Relaxed structures from a DFT study of interstitial H near the interface of amorphous HfO2 on amorphous In3GaZn2O8

They can include metastable forms and reference structures, such as a clean host or a free molecule. Learned potentials proposed many of the starting structures, and made any amorphous part.

A periodic cell (Ga10HHf40In30O160Zn20, charge +1), relaxed in HSE06:
261
Lattice="11 0 0 0 11 0 0 0 26.6804" pbc="T T T"
O 4.312 5.744 0.337
In 1.71 9.212 0.254
O 5.008 0.036 0.535
O 3.461 8.258 0.725
Ga 0.847 4.027 0.809
In 9.652 1.802 0.944
O 10.55 5.384 0.953
Zn 5.07 1.899 1.063
O 0.383 7.795 1.138
O 7.009 5.293 1.44
Zn 6.903 7.387 1.421
O 7.463 9.632 1.449
O 8.857 7.319 1.577
In 1.968 0.923 1.829
In 9.624 9.374 1.784
In 4.848 9.491 1.927
O 0.718 10.227 1.908
O 0.603 2.536 1.989
O 1.921 5.001 2.077
In 3.65 6.5 2.117
Zn 7.223 0.418 2.19
O 3.554 2.176 2.399
In 8.88 5.263 2.35
Ga 0.712 6.442 2.401
O 9.245 0.401 2.474
O 6.398 2.279 2.518
Zn 5.9 4.133 2.451
O 9.146 3.204 2.783
O 5.372 7.605 2.763
O 3.13 10.428 2.928
Zn 3.009 3.788 3.34
O 2.101 7.348 3.257
O 4.572 5.022 3.48
O 5.809 10.676 3.474
Zn 4.309 0.875 3.747
O 10.501 5.921 3.679
In 1.543 9.258 3.682
O 10.246 9.097 3.877
Zn 7.713 2.429 3.961
In 10.934 3.384 4.02
O 7.88 5.644 4.247
In 9.914 0.118 4.491
O 0.535 1.358 4.611
In 5.768 6.586 4.66
In 9.233 7.38 4.672
O 7.975 0.693 4.933
O 7.275 8.101 4.895
O 1.875 3.793 4.956
In 6.614 9.951 5.273
O 3.718 1.469 5.429
O 7.07 3.105 5.687
O 9.798 3.783 5.679
O 3.821 6.924 5.676
O 1.792 9.244 5.726
Ga 8.059 4.679 5.867
In 1.849 1.841 6.172
In 2.623 5.322 6.273
O 4.716 9.741 6.27
O 6.26 5.502 6.357
O 9.908 7.886 6.55
Ga 3.33 8.501 6.49
O 10.031 10.718 6.641
H 9.142 10.308 6.834
Ga 4.279 0.433 6.88
Zn 5.489 3.573 6.875
In 7.634 1.442 6.957
Zn 0.356 9.117 7.005
O 7.478 10.333 7.17
O 5.603 1.557 7.431
O 3.76 4.143 7.49
O 8.733 5.339 7.492
O 1.02 5.553 7.495
In 10.525 4.054 7.697
O 2.721 0.463 7.807
O 0.812 2.31 7.911
Ga 9.115 7.075 7.953
O 9.085 2.32 8.08
Zn 6.396 6.051 8.176
O 2.81 8.161 8.226
In 10.397 0.645 8.59
O 7.511 7.598 8.736
O 6.324 4.069 8.801
O 0.53 9.825 8.833
Zn 1.462 6.763 9.01
In 7.04 9.717 9.101
O 10.387 7.043 9.282
Zn 5.426 1.337 9.439
Zn 2.143 1.976 9.368
In 4.308 4.477 9.545
In 2.674 9.864 9.467
O 4.969 10.404 9.541
O 7.3 1.18 9.707
O 9.079 10.047 9.719
In 8.013 3.36 9.75
O 10.023 4.258 9.795
O 5.269 6.416 9.817
O 3.999 2.477 9.903
O 2.664 5.674 10.233
Ga 10.516 8.828 10.258
O 10.447 1.222 10.537
O 2.317 0.477 10.71
O 1.282 8.03 10.699
Ga 9.786 5.929 10.784
In 7.002 7.079 10.982
In 3.784 7.193 11.127
O 6.617 9.098 11.13
O 1.644 2.989 11.169
O 7.995 5.281 11.154
In 8.554 0.577 11.251
O 9.146 7.681 11.328
O 3.544 9.159 11.508
Ga 5.136 10.14 11.54
In 10.606 3.051 11.603
O 8.499 2.709 11.743
Zn 0.79 0.4 11.874
In 3.563 1.947 11.934
O 4.037 4.089 12.106
In 2.027 4.805 12.099
O 10.809 9.709 12.088
O 5.411 0.894 12.204
O 10.865 5.243 12.161
O 5.411 6.768 12.535
In 1.321 8.327 12.774
Zn 8.034 4.221 12.893
O 8.058 10.701 13.016
O 2.609 6.611 13.147
In 9.13 8.806 13.093
O 10.813 1.534 13.157
Ga 4.972 5.117 13.269
O 2.586 1.004 13.534
O 5.191 9.868 13.652
O 6.383 4.101 13.788
O 1.225 3.942 13.938
O 10.7 7.495 13.851
Zn 5.872 8.067 13.98
O 7.73 7.761 14.101
Hf 6.361 0.421 14.208
Zn 3.364 10.381 14.332
O 9.189 4.6 14.405
Hf 10.963 5.586 14.371
O 2.23 8.776 14.647
Zn 9.787 0.746 14.704
Hf 1.183 2.046 14.689
O 4.32 5.319 15.004
O 5.206 1.929 15.082
Hf 3.132 7.012 15.347
O 8.074 0.453 15.385
O 0.493 10.969 15.39
Zn 8.282 6.731 15.572
O 10.441 2.457 15.663
O 4.891 7.993 15.667
Hf 5.822 3.903 15.764
O 1.48 5.927 15.813
O 2.464 2.393 16.225
O 10 5.957 16.248
O 5.862 10.771 16.176
O 3.116 10.731 16.285
O 7.481 2.808 16.379
Hf 9.244 3.878 16.433
O 6.962 5.446 16.384
Hf 1.368 9.749 16.672
Hf 4.346 1.221 16.842
O 7.637 7.94 17.07
Hf 5.811 8.941 17.202
Hf 7.784 0.922 17.315
O 4.676 3.392 17.337
O 2.489 7.838 17.263
O 10.796 8.296 17.379
O 0.134 4.123 17.596
Hf 0.643 6.422 17.64
O 9.469 10.691 17.667
Hf 2.01 3.32 17.91
O 9.242 2.084 18.246
O 8.632 4.661 18.221
O 5.944 1.272 18.322
Hf 9.041 8.815 18.343
Hf 7.077 6.027 18.351
O 5.305 7.392 18.424
O 4.495 9.899 18.529
O 7.221 10.03 18.523
O 1.288 10.681 18.472
O 3.362 1.897 18.676
O 2.18 5.188 18.707
O 0.892 2.142 19.126
Hf 10.483 0.572 19.228
O 5.982 4.812 19.338
Hf 5.245 2.997 19.441
Hf 10.049 3.683 19.432
Hf 3.619 8.149 19.385
O 10.686 5.884 19.507
O 8.347 7.193 19.502
O 1.504 7.727 19.75
O 10.02 9.495 19.997
Hf 5.897 10.698 20.034
Hf 2.499 0.678 20.083
O 6.82 2.431 20.521
Hf 1.53 5.787 20.63
O 4.513 1.033 20.725
O 9.829 1.948 20.708
O 8.717 4.5 20.741
O 3.626 6.567 20.656
O 2.716 9.716 20.742
O 5.071 9.028 20.907
O 0.64 0.194 20.999
O 0.488 3.997 21.034
O 4.301 3.683 21.149
Hf 9.304 6.342 21.134
Hf 0.709 9.08 21.186
O 7.316 10.628 21.399
O 2.304 1.925 21.717
O 0.108 6.981 21.885
Hf 7.49 3.475 22
Hf 0.324 2.151 22.067
O 8.045 7.598 22.11
Hf 4.393 5.485 22.217
O 6.412 5.194 22.403
O 2.261 5.63 22.53
Hf 4.155 2.146 22.646
Hf 3.904 9.13 22.591
Hf 8.208 9.512 22.673
O 1.964 8.557 22.822
O 10.222 9.402 22.799
O 4.208 0.028 23.12
O 8.862 5.348 23.092
O 6.195 2.35 23.274
O 8.885 2.607 23.299
O 4.793 7.36 23.276
O 4.033 4.047 23.631
O 0.601 0.672 23.717
O 0.421 3.242 23.825
Hf 7.271 6.563 23.802
Hf 1.351 6.857 23.811
O 7.288 8.62 24.279
O 8.615 10.896 24.274
O 3.212 1.828 24.565
Hf 9.716 4.205 24.561
Hf 7.529 1.697 24.687
Hf 10.524 10.24 24.68
O 3.753 9.191 24.85
O 10.94 5.901 24.913
O 6.145 0.173 24.954
O 5.765 5.804 25.02
O 2.808 6.292 25.046
Hf 4.136 0.108 25.248
Hf 1.17 1.903 25.244
O 0.597 8.493 25.24
O 8.062 3.482 25.525
O 8.424 6.219 25.5
Hf 3.843 4.318 25.598
Hf 4.485 7.376 25.584
Hf 7.317 9.861 26.06
O 10.848 0.572 26.189
O 10.62 3.122 26.241
O 9.319 9.125 26.212
O 2.181 3.474 26.332
Zn 6.77 4.678 26.308
O 5.293 3.179 26.357
Hf 10.036 7.091 26.359
O 2.37 0.26 26.471
O 6.021 8.311 26.575
O 7.936 0.947 26.667

A periodic cell (Ga10HHf40In30O160Zn20, charge -1), relaxed in HSE06:
261
Lattice="11 0 0 0 11 0 0 0 26.6804" pbc="T T T"
O 4.298 5.726 0.323
In 1.739 9.206 0.267
O 5.074 10.994 0.493
O 3.49 8.224 0.682
Ga 0.79 4.022 0.82
O 10.445 5.331 0.883
In 9.617 1.816 0.965
O 0.465 7.663 1.041
Zn 5.007 1.839 1.122
O 6.966 5.294 1.413
Zn 6.893 7.364 1.399
O 7.423 9.661 1.473
O 8.853 7.346 1.552
In 9.606 9.392 1.799
O 0.661 10.107 1.814
In 4.893 9.467 1.916
O 0.542 2.548 2.008
O 1.898 5.027 2.028
In 1.809 0.855 2.067
In 3.636 6.499 2.107
In 8.838 5.292 2.307
Zn 7.21 0.385 2.352
O 3.501 2.095 2.436
Zn 5.887 4.103 2.437
Ga 0.745 6.476 2.417
O 9.232 0.419 2.478
O 6.398 2.255 2.527
O 9.094 3.265 2.786
O 5.378 7.575 2.75
O 3.173 10.296 2.82
Zn 2.969 3.751 3.301
O 2.11 7.39 3.275
O 4.549 4.998 3.452
O 10.49 5.915 3.626
O 5.772 10.651 3.561
Zn 4.182 0.754 3.811
In 1.567 9.305 3.827
O 10.181 9.066 3.883
Zn 7.74 2.427 3.973
In 10.84 3.655 4.094
O 1.1 0.384 4.194
O 7.856 5.669 4.233
In 10 0.174 4.492
In 5.731 6.565 4.662
In 9.19 7.385 4.679
O 1.809 3.878 4.833
O 8.001 0.645 4.932
H 10.497 2.023 4.902
O 7.219 8.069 4.961
In 6.63 9.933 5.353
O 3.516 1.353 5.472
O 7.149 3.103 5.705
O 9.824 4.237 5.791
O 3.847 6.836 5.77
Ga 8.024 4.753 5.928
O 1.857 9.014 5.897
In 1.528 1.176 6.163
In 2.598 5.197 6.256
O 6.246 5.463 6.351
O 4.724 9.69 6.363
O 10.681 0.023 6.553
O 9.857 7.889 6.568
Ga 3.408 8.381 6.657
Ga 4.253 0.412 6.88
In 7.659 1.414 6.937
Zn 5.502 3.545 6.872
Zn 0.275 9.15 6.986
O 7.455 10.367 7.226
O 5.589 1.544 7.385
O 3.809 4.159 7.514
O 1.05 5.545 7.542
In 10.563 4.038 7.738
O 8.557 5.369 7.683
O 2.71 0.332 7.848
O 0.858 2.298 7.865
Ga 9.077 7.106 7.988
O 9.097 2.323 8.064
Zn 6.511 5.967 8.184
O 3.033 8.083 8.494
In 10.35 0.584 8.567
O 6.318 3.962 8.826
O 7.493 7.653 8.789
O 0.531 9.734 8.893
Zn 1.411 6.712 9.046
In 7.041 9.745 9.13
Zn 2.105 2.032 9.348
O 10.368 7.035 9.301
Zn 5.444 1.359 9.406
In 4.33 4.433 9.545
In 2.646 9.941 9.473
O 4.957 10.433 9.597
O 7.308 1.179 9.732
In 8.046 3.351 9.744
O 10.049 4.249 9.816
O 5.356 6.337 9.766
O 9.087 10.052 9.755
O 3.981 2.443 9.901
O 2.709 5.656 10.236
Ga 10.52 8.799 10.292
O 10.453 1.239 10.51
In 3.806 7.361 10.649
O 2.288 0.52 10.733
Ga 9.788 5.928 10.801
O 1.263 7.903 10.768
In 7 7.085 11.008
O 1.65 3.027 11.165
O 8.001 5.288 11.162
O 6.58 9.092 11.153
In 8.576 0.593 11.267
O 9.144 7.683 11.352
O 3.506 9.154 11.527
In 10.629 3.059 11.628
Ga 5.11 10.153 11.564
O 8.521 2.721 11.759
Zn 0.758 0.388 11.864
In 3.544 1.948 11.938
O 4.032 4.066 12.128
In 2.052 4.843 12.095
O 10.825 9.688 12.093
O 5.402 0.905 12.237
O 10.874 5.254 12.171
O 5.268 6.807 12.457
In 1.336 8.308 12.804
Zn 8.086 4.247 12.908
O 8.059 10.698 13.022
In 9.118 8.804 13.113
O 10.799 1.51 13.161
Ga 4.982 5.151 13.222
O 2.251 6.474 13.445
O 2.59 1 13.554
O 5.174 9.868 13.655
O 6.41 4.164 13.765
O 1.21 3.894 13.932
O 10.662 7.551 13.922
Zn 5.806 8.038 13.934
O 7.675 7.723 14.052
Hf 6.351 0.418 14.206
O 9.263 4.635 14.399
Hf 0.073 5.638 14.381
Zn 3.361 10.379 14.355
Zn 9.78 0.731 14.721
Hf 1.179 2.034 14.691
O 2.244 8.775 14.68
O 4.34 5.33 14.977
O 5.223 1.948 15.07
O 8.063 0.438 15.393
Hf 3.105 6.971 15.381
O 0.48 10.946 15.393
Zn 8.308 6.737 15.533
O 10.432 2.431 15.683
Hf 5.839 3.92 15.735
O 4.874 7.985 15.659
O 1.518 5.832 15.943
O 2.464 2.408 16.223
O 5.832 10.776 16.166
O 10.033 5.985 16.252
O 3.103 10.759 16.302
O 7.506 2.823 16.353
Hf 9.271 3.905 16.407
O 6.981 5.458 16.363
Hf 1.368 9.749 16.68
Hf 4.345 1.252 16.833
O 7.639 7.949 17.046
Hf 5.8 8.938 17.181
Hf 7.784 0.941 17.317
O 4.701 3.402 17.315
O 2.478 7.846 17.291
O 10.792 8.312 17.392
O 0.109 4.11 17.614
Hf 0.631 6.44 17.689
O 9.466 10.701 17.667
Hf 1.986 3.33 17.908
O 8.631 4.663 18.201
O 5.941 1.284 18.314
O 9.218 2.075 18.282
Hf 7.089 6.03 18.332
Hf 9.027 8.827 18.337
O 5.304 7.396 18.414
O 4.495 9.891 18.524
O 7.211 10.037 18.508
O 1.281 10.688 18.478
O 3.358 1.921 18.673
O 2.173 5.171 18.741
O 0.885 2.141 19.127
Hf 10.474 0.572 19.243
O 5.975 4.828 19.313
Hf 5.243 3.014 19.441
Hf 10.033 3.676 19.441
Hf 3.612 8.149 19.386
O 10.675 5.875 19.519
O 8.349 7.198 19.491
O 1.489 7.716 19.748
O 10.01 9.504 19.994
Hf 5.885 10.694 20.025
Hf 2.492 0.692 20.083
O 6.816 2.457 20.517
O 4.508 1.034 20.717
O 9.829 1.945 20.724
O 8.688 4.508 20.715
Hf 1.522 5.779 20.651
O 3.62 6.571 20.66
O 2.709 9.719 20.727
O 5.064 9.031 20.906
O 0.639 0.193 21.007
O 0.466 3.998 21.049
O 4.296 3.692 21.147
Hf 9.296 6.338 21.142
Hf 0.701 9.083 21.189
O 7.312 10.622 21.38
O 2.296 1.936 21.715
O 0.101 6.98 21.886
Hf 7.49 3.49 22.012
Hf 0.316 2.149 22.102
O 8.045 7.597 22.105
Hf 4.388 5.494 22.233
O 6.405 5.203 22.397
O 2.255 5.63 22.537
Hf 3.898 9.137 22.597
Hf 4.149 2.155 22.656
Hf 8.207 9.514 22.668
O 1.963 8.559 22.808
O 10.222 9.399 22.788
O 4.171 0.042 23.116
O 8.852 5.328 23.07
O 6.189 2.357 23.256
O 8.893 2.606 23.288
O 4.788 7.361 23.263
O 4.033 4.05 23.636
O 0.606 0.667 23.73
O 0.419 3.236 23.841
Hf 7.271 6.568 23.811
Hf 1.345 6.868 23.824
O 8.62 10.897 24.242
O 7.284 8.627 24.267
O 3.222 1.852 24.578
Hf 9.711 4.203 24.576
Hf 7.536 1.68 24.669
Hf 10.517 10.235 24.696
O 3.768 9.188 24.832
O 6.138 0.174 24.906
O 10.931 5.901 24.886
O 5.763 5.8 25.01
O 2.805 6.289 25.032
O 0.594 8.497 25.222
Hf 4.12 0.112 25.262
Hf 1.169 1.869 25.295
O 8.021 3.486 25.491
O 8.426 6.205 25.47
Hf 3.804 4.294 25.611
Hf 4.482 7.366 25.588
Hf 7.291 9.893 26.077
O 10.828 0.554 26.191
O 10.584 3.082 26.226
O 9.294 9.127 26.21
O 2.126 3.494 26.325
Zn 6.717 4.638 26.301
O 5.232 3.16 26.421
Hf 10.037 7.09 26.354
O 2.372 0.269 26.473
O 7.949 0.945 26.613
O 6.041 8.293 26.559

A periodic cell (Ga10HHf40In30O160Zn20, net moment 1 μB), relaxed in HSE06:
261
Lattice="11 0 0 0 11 0 0 0 26.6804" pbc="T T T"
O 4.338 5.758 0.319
In 1.716 9.206 0.254
O 5.036 0.031 0.52
Ga 0.831 4.066 0.723
O 3.486 8.273 0.699
In 9.648 1.788 0.933
O 10.49 5.357 0.917
Zn 5.075 1.889 1.107
O 0.427 7.728 1.1
O 7.043 5.299 1.427
Zn 6.911 7.385 1.411
O 7.42 9.654 1.452
O 8.865 7.334 1.567
O 0.611 2.54 1.849
In 9.605 9.376 1.788
In 1.926 0.899 1.907
In 4.864 9.521 1.945
O 0.7 10.178 1.875
O 1.925 5.03 1.973
In 3.645 6.522 2.084
Zn 7.22 0.415 2.265
O 3.565 2.139 2.426
In 8.898 5.242 2.37
Ga 0.725 6.432 2.417
O 9.227 0.394 2.475
O 6.456 2.298 2.519
Zn 5.946 4.145 2.458
O 5.373 7.626 2.728
O 9.201 3.19 2.826
O 3.124 10.387 2.92
Zn 3.062 3.809 3.272
O 2.112 7.342 3.265
O 4.605 5.054 3.446
O 5.787 10.716 3.537
O 10.491 5.928 3.682
In 1.528 9.242 3.697
Zn 4.212 0.835 3.844
In 0.101 3.289 3.879
O 10.252 9.074 3.874
Zn 7.74 2.431 3.999
O 0.682 1.234 4.276
O 7.879 5.605 4.266
In 9.934 0.088 4.511
In 5.702 6.639 4.643
In 9.227 7.383 4.68
O 1.87 3.968 4.757
O 7.259 8.092 4.864
O 8.023 0.713 5.008
In 6.63 9.945 5.314
O 3.476 1.327 5.506
O 9.996 3.498 5.69
O 3.795 6.926 5.668
O 7.107 3.117 5.759
O 1.821 9.302 5.753
Ga 7.878 4.777 5.929
H 9.668 2.649 6.009
In 1.527 1.137 6.242
In 2.605 5.263 6.204
O 4.723 9.703 6.314
O 6.22 5.585 6.382
O 10.642 0.062 6.533
Ga 3.322 8.48 6.526
O 9.862 7.955 6.564
Ga 4.236 0.389 6.909
Zn 5.463 3.554 6.93
Zn 0.291 9.185 6.977
In 7.573 1.379 7.057
O 7.395 10.321 7.226
O 8.905 5.307 7.349
O 5.524 1.571 7.428
O 3.81 4.275 7.524
O 1.038 5.556 7.483
In 10.661 4.025 7.788
O 2.72 0.282 7.917
O 0.868 2.265 7.935
Ga 9.138 7.039 7.941
O 9.107 2.337 8.014
Zn 6.245 6.113 8.202
O 2.833 8.114 8.271
In 10.313 0.586 8.572
O 6.327 4.123 8.803
O 7.524 7.508 8.753
O 0.464 9.759 8.877
Zn 1.481 6.75 8.992
In 7.013 9.6 9.102
O 10.392 7.003 9.295
Zn 2.143 1.918 9.365
Zn 5.409 1.298 9.451
In 2.61 9.787 9.536
In 4.28 4.465 9.575
O 5.014 10.377 9.598
O 7.3 1.296 9.668
In 8.008 3.381 9.745
O 9.012 10.039 9.74
O 10.013 4.245 9.815
O 3.988 2.453 9.909
O 5.233 6.427 9.872
O 2.633 5.648 10.266
Ga 10.486 8.8 10.265
O 10.404 1.203 10.522
O 2.307 0.444 10.749
O 1.305 8.024 10.725
Ga 9.785 5.919 10.806
In 6.978 7.031 11.03
In 8.494 0.585 11.229
O 1.629 2.957 11.192
O 7.998 5.261 11.184
In 3.733 7.179 11.168
O 6.627 9.048 11.177
O 9.146 7.665 11.332
In 10.592 3.02 11.61
O 3.547 9.149 11.564
Ga 5.149 10.112 11.561
Zn 0.742 0.38 11.845
O 8.492 2.7 11.762
In 3.551 1.911 11.939
O 4.026 4.061 12.12
In 2.012 4.771 12.12
O 10.786 9.686 12.09
O 5.424 0.879 12.213
O 10.855 5.225 12.181
O 5.379 6.742 12.569
In 1.297 8.322 12.8
Zn 8.031 4.195 12.916
O 8.044 10.706 13.012
In 9.101 8.806 13.086
O 10.819 1.508 13.163
O 2.576 6.588 13.179
Ga 4.955 5.087 13.288
O 2.612 1.002 13.572
O 5.198 9.857 13.674
O 6.375 4.085 13.805
O 10.675 7.489 13.867
O 1.217 3.927 13.962
Zn 5.862 8.049 13.992
O 7.72 7.731 14.091
Hf 6.359 0.417 14.213
Zn 3.366 10.362 14.337
O 9.187 4.587 14.421
Hf 10.96 5.579 14.382
Zn 9.787 0.729 14.704
Hf 1.186 2.025 14.695
O 2.224 8.763 14.662
O 4.306 5.295 15.023
O 5.205 1.921 15.097
O 8.074 0.438 15.388
Hf 3.126 6.994 15.355
O 0.492 10.95 15.393
Zn 8.283 6.716 15.572
O 10.437 2.433 15.668
O 4.884 7.978 15.677
Hf 5.818 3.891 15.78
O 1.475 5.914 15.823
O 2.462 2.375 16.233
O 5.864 10.762 16.184
O 9.998 5.947 16.258
O 3.118 10.713 16.292
O 7.48 2.798 16.384
Hf 9.25 3.86 16.439
O 6.952 5.443 16.386
Hf 1.368 9.733 16.677
Hf 4.341 1.205 16.85
O 7.638 7.936 17.062
Hf 5.81 8.933 17.205
Hf 7.783 0.911 17.317
O 4.662 3.385 17.346
O 2.487 7.825 17.267
O 10.796 8.288 17.38
O 0.138 4.11 17.596
Hf 0.643 6.414 17.651
O 9.469 10.683 17.666
Hf 2.016 3.312 17.915
O 9.243 2.076 18.242
O 8.632 4.651 18.217
O 5.944 1.265 18.323
Hf 9.041 8.806 18.342
Hf 7.08 6.019 18.352
O 5.311 7.388 18.431
O 4.495 9.893 18.527
O 7.221 10.021 18.522
O 1.288 10.67 18.473
O 3.362 1.882 18.678
O 2.182 5.181 18.707
O 0.895 2.131 19.122
Hf 10.485 0.563 19.227
O 5.979 4.805 19.329
Hf 5.242 2.99 19.447
Hf 10.052 3.674 19.432
Hf 3.621 8.143 19.393
O 10.687 5.875 19.504
O 8.351 7.186 19.494
O 1.506 7.718 19.747
O 10.018 9.488 19.995
Hf 5.897 10.692 20.034
Hf 2.499 0.67 20.087
O 6.826 2.434 20.511
Hf 1.533 5.778 20.635
O 4.516 1.03 20.722
O 9.832 1.939 20.699
O 8.716 4.494 20.727
O 3.628 6.559 20.654
O 2.719 9.709 20.739
O 5.072 9.024 20.904
O 0.64 0.182 20.997
O 0.49 3.99 21.025
O 4.296 3.681 21.143
Hf 9.305 6.335 21.136
Hf 0.71 9.071 21.189
O 7.324 10.63 21.383
O 2.303 1.919 21.711
O 0.111 6.973 21.878
Hf 7.49 3.479 21.996
Hf 0.322 2.141 22.072
O 8.047 7.597 22.092
Hf 4.396 5.483 22.223
O 6.413 5.197 22.384
O 2.262 5.626 22.53
Hf 4.156 2.139 22.648
Hf 3.907 9.129 22.597
Hf 8.219 9.511 22.656
O 1.969 8.55 22.816
O 10.232 9.392 22.787
O 4.207 0.027 23.112
O 8.861 5.349 23.069
O 6.195 2.346 23.253
O 8.895 2.602 23.272
O 4.808 7.36 23.264
O 4.042 4.039 23.626
O 0.602 0.667 23.71
O 0.427 3.24 23.804
Hf 7.269 6.571 23.795
Hf 1.352 6.854 23.82
O 8.624 10.896 24.244
O 7.296 8.629 24.254
Hf 9.718 4.2 24.544
O 3.216 1.818 24.554
Hf 7.537 1.687 24.666
Hf 10.522 10.234 24.68
O 3.764 9.193 24.834
O 6.145 0.174 24.93
O 10.943 5.892 24.908
O 5.763 5.789 24.997
O 2.819 6.3 25.032
Hf 1.174 1.89 25.247
O 0.594 8.49 25.228
Hf 4.134 0.11 25.258
O 8.037 3.492 25.472
O 8.422 6.225 25.472
Hf 3.861 4.326 25.593
Hf 4.499 7.383 25.581
Hf 7.311 9.874 26.058
O 10.849 0.56 26.176
O 10.593 3.107 26.187
O 9.31 9.13 26.209
O 2.163 3.513 26.253
Zn 6.77 4.675 26.306
O 5.278 3.174 26.385
Hf 10.03 7.088 26.363
O 2.376 0.271 26.481
O 6.06 8.287 26.533
O 7.952 0.95 26.623
